Relaxed crystal structures

InBi (P4/nmm), relaxed in r2SCAN+rVV10:
{"group": "P4/nmm", "origin": 2, "cell": {"a": 3.363, "c": 10.238}, "sites": [["In", "2c", 0.25, 0.25, 0.1152], ["Bi", "2c", 0.25, 0.25, 0.6493]]}

InBi (I4/mmm), relaxed in r2SCAN+rVV10:
{"group": "I4/mmm", "cell": {"a": 3.358, "c": 21.022}, "sites": [["Bi", "4e", 0, 0, 0.0767], ["In", "4e", 0, 0, 0.305]]}

HgIn (P-3m1), relaxed in r2SCAN+rVV10:
{"group": "P-3m1", "cell": {"a": 3.47, "c": 14.373}, "sites": [["In", "1a", 0, 0, 0], ["In", "2d", "1/3", "2/3", 0.1765], ["Hg", "2d", "1/3", "2/3", 0.6593], ["Hg", "1b", 0, 0, 0.5]]}

HgIn (P-3m1), relaxed in r2SCAN+rVV10:
{"group": "P-3m1", "cell": {"a": 3.533, "c": 13.953}, "sites": [["In", "1a", 0, 0, 0], ["In", "2d", "1/3", "2/3", 0.1751], ["Hg", "2d", "1/3", "2/3", 0.6608], ["Hg", "1b", 0, 0, 0.5]]}

HgIn (P-3m1), relaxed in r2SCAN+rVV10:
{"group": "P-3m1", "cell": {"a": 3.653, "c": 13.126}, "sites": [["In", "1a", 0, 0, 0], ["In", "2d", "1/3", "2/3", 0.1756], ["Hg", "2d", "1/3", "2/3", 0.6605], ["Hg", "1b", 0, 0, 0.5]]}

InTe (P4/nmm), relaxed in r2SCAN+rVV10:
{"group": "P4/nmm", "origin": 2, "cell": {"a": 5.38, "c": 4.257}, "sites": [["In", "2a", 0.75, 0.25, 0], ["Te", "2c", 0.25, 0.25, 0.3217]]}

NeIn (P-3m1), relaxed in r2SCAN+rVV10:
{"group": "P-3m1", "cell": {"a": 3.225, "c": 16.408}, "sites": [["In", "1a", 0, 0, 0], ["In", "2d", "1/3", "2/3", 0.1651], ["Ne", "2d", "1/3", "2/3", 0.6301], ["Ne", "1b", 0, 0, 0.5]]}

NeIn (P-3m1), relaxed in rev-vdW-DF2:
{"group": "P-3m1", "cell": {"a": 3.264, "c": 17.778}, "sites": [["In", "1a", 0, 0, 0], ["In", "2d", "1/3", "2/3", 0.1578], ["Ne", "2d", "1/3", "2/3", 0.6384], ["Ne", "1b", 0, 0, 0.5]]}

InPb (P4/nmm), relaxed in r2SCAN+rVV10:
{"group": "P4/nmm", "origin": 2, "cell": {"a": 3.429, "c": 9.587}, "sites": [["In", "2c", 0.25, 0.25, 0.1158], ["Pb", "2c", 0.25, 0.25, 0.6335]]}
